Relaxed surfaces of Mg3ZnN (Pm-3m)

Miller indices refer to the conventional cell with roughly a = 4.3 Å. A slab's termination, or an adsorbate's site, needn't be the most stable one. Unless it was free, the lattice is the bulk crystal's, which may come from another functional.

A (100) slab (6 Mg, 2 N and 2 Zn atoms), relaxed in RPBE with the first 5 atoms held:
10
Lattice="4.3386 0 0 0 4.3386 0 0 0 20.8279" pbc="T T F"
Zn 0 0 5.86
Mg 2.169 2.169 5.881
Mg 2.169 0 8.079
Mg 0 2.169 8.079
N 2.169 2.169 8.079
Zn 0 0 10.256
Mg 2.169 2.169 10.252
Mg 2.169 0 12.382
Mg 0 2.169 12.382
N 2.169 2.169 12.446

A (100) slab (6 Mg, 2 N and 2 Zn atoms), relaxed in RPBE with the first 5 atoms held:
10
Lattice="4.3386 0 0 0 4.3386 0 0 0 20.8279" pbc="T T F"
N 2.169 2.169 5.886
Mg 2.169 0 5.951
Mg 0 2.169 5.951
Zn 0 0 8.079
Mg 2.169 2.169 8.079
Mg 2.169 0 10.213
Mg 0 2.169 10.213
N 2.169 2.169 10.292
Zn 0 0 12.495
Mg 2.169 2.169 12.456

A (100) slab with N added as an adsorbate (12 Mg, 5 N and 4 Zn atoms), relaxed in RPBE with the first 10 atoms held:
21
Lattice="4.3386 4.3386 0 -4.3386 4.3386 0 0 0 20.8279" pbc="T T F"
Zn 0 0 5.86
Mg -2.169 2.169 5.881
Mg 2.169 2.169 5.881
Zn 0 4.339 5.86
N -2.169 2.169 8.079
Mg 0 2.169 8.079
N 2.169 2.169 8.079
Mg -2.169 4.339 8.079
Mg 2.169 4.339 8.079
Mg 0 6.508 8.079
Zn 0 8.674 10.147
Zn 0 4.336 10.24
Mg -2.169 6.506 10.279
Mg 2.169 6.506 10.279
N 0 8.673 12.1
Mg 0 2.033 12.444
Mg -2.301 4.335 12.443
Mg 2.301 4.335 12.443
N -2.169 6.504 12.419
N 2.169 6.504 12.419
Mg 0 6.635 12.443

A (100) slab with N added as an adsorbate (12 Mg, 5 N and 4 Zn atoms), relaxed in RPBE with the first 10 atoms held:
21
Lattice="4.3386 4.3386 0 -4.3386 4.3386 0 0 0 20.8279" pbc="T T F"
N -2.169 2.169 5.886
N 2.169 2.169 5.886
Mg 0 2.169 5.951
Mg -2.169 4.339 5.951
Mg 2.169 4.339 5.951
Mg 0 6.508 5.951
Zn 0 0 8.079
Mg -2.169 2.169 8.079
Mg 2.169 2.169 8.079
Zn 0 4.339 8.079
Mg -2.164 4.34 10.158
Mg 2.164 4.34 10.158
N -2.128 2.172 10.254
Mg 0 2.163 10.255
N 2.128 2.172 10.254
Mg 0 6.514 10.339
Mg -2.116 6.51 12.403
Mg 2.116 6.51 12.403
N 0 6.512 12.548
Zn 0 4.447 12.586
Zn 0 8.576 12.589

A (100) slab (12 Mg, 4 N and 4 Zn atoms), relaxed in r2SCAN with the first 10 atoms held:
20
Lattice="4.2481 0 0 0 4.2481 0 0 0 29.1883" pbc="T T F"
Zn 0 0 11.408
Mg 2.124 2.124 11.408
Mg 2.124 0 13.532
Mg 0 2.124 13.532
N 2.124 2.124 13.532
Zn 0 0 15.656
Mg 2.124 2.124 15.656
Mg 2.124 0 17.78
Mg 0 2.124 17.78
N 2.124 2.124 17.78
Mg 2.124 2.124 7.127
Zn 0 0 7.163
Mg 2.124 0 9.295
Mg 0 2.124 9.295
N 2.124 2.124 9.27
Zn 0 0 19.938
Mg 2.124 2.124 19.907
Mg 2.124 0 22.002
Mg 0 2.124 22.002
N 2.124 2.124 22.057

A (310) slab (24 Mg, 8 N and 8 Zn atoms), relaxed in r2SCAN with the first 15 atoms held:
40
Lattice="4.2481 0 0 0 13.4336 0 0 0 24.3952" pbc="T T F"
Zn 0 1.343 10.518
Mg 0 8.06 10.518
N 2.124 8.06 10.518
Mg 2.124 6.045 11.19
Mg 2.124 12.762 11.19
Mg 0 4.03 11.862
N 2.124 4.03 11.862
Zn 0 10.747 11.862
Mg 2.124 2.015 12.533
Mg 2.124 8.732 12.533
Mg 0 0 13.205
N 2.124 0 13.205
Zn 0 6.717 13.205
Mg 2.124 4.702 13.877
Mg 2.124 11.419 13.877
Mg 2.124 10.951 7.22
Mg 2.124 4.599 7.329
N 2.124 2.618 7.849
Zn 0 9.295 7.82
Mg 0 2.644 7.91
Mg 2.124 7.475 8.487
Mg 2.124 0.673 8.58
Zn 0 5.488 8.934
N 2.124 12.048 9.014
Mg 0 12.036 9.206
Mg 2.124 3.281 9.901
Mg 2.124 10.087 9.97
Mg 0 9.412 14.437
Zn 0 2.685 14.53
N 2.124 9.382 14.567
Mg 2.124 0.567 15.335
Mg 2.124 7.398 15.369
Zn 0 12.042 15.847
N 2.124 5.35 15.882
Mg 0 5.488 15.904
Mg 2.124 3.405 16.512
Mg 2.124 10.246 16.539
Zn 0 8.439 17.149
N 2.124 1.519 17.161
Mg 0 1.279 17.291

A (210) slab (18 Mg, 6 N and 6 Zn atoms), relaxed in r2SCAN with the first 10 atoms held:
30
Lattice="4.2481 0 0 0 9.499 0 0 0 24.7689" pbc="T T F"
Mg 2.124 2.85 10.96
Zn 0 7.599 10.96
Mg 0 0.95 11.909
N 2.124 0.95 11.909
Mg 2.124 5.699 11.909
Zn 0 3.8 12.859
Mg 2.124 8.549 12.859
Mg 2.124 1.9 13.809
Mg 0 6.649 13.809
N 2.124 6.649 13.809
Mg 2.124 0.87 7.323
Zn 0 5.397 7.283
Mg 2.124 3.744 8.134
Mg 0 8.437 8.127
N 2.124 8.527 8.151
Zn 0 1.939 8.848
Mg 2.124 6.612 8.959
N 2.124 4.76 9.989
Mg 0 4.733 10.122
Mg 2.124 9.443 10.052
Mg 2.124 4.707 14.641
Zn 0 9.493 14.725
Mg 0 2.886 15.633
N 2.124 2.821 15.809
Mg 2.124 7.458 15.835
Mg 2.124 0.88 16.553
Zn 0 5.644 16.587
Mg 2.124 4.124 17.461
N 2.124 8.643 17.521
Mg 0 8.432 17.681
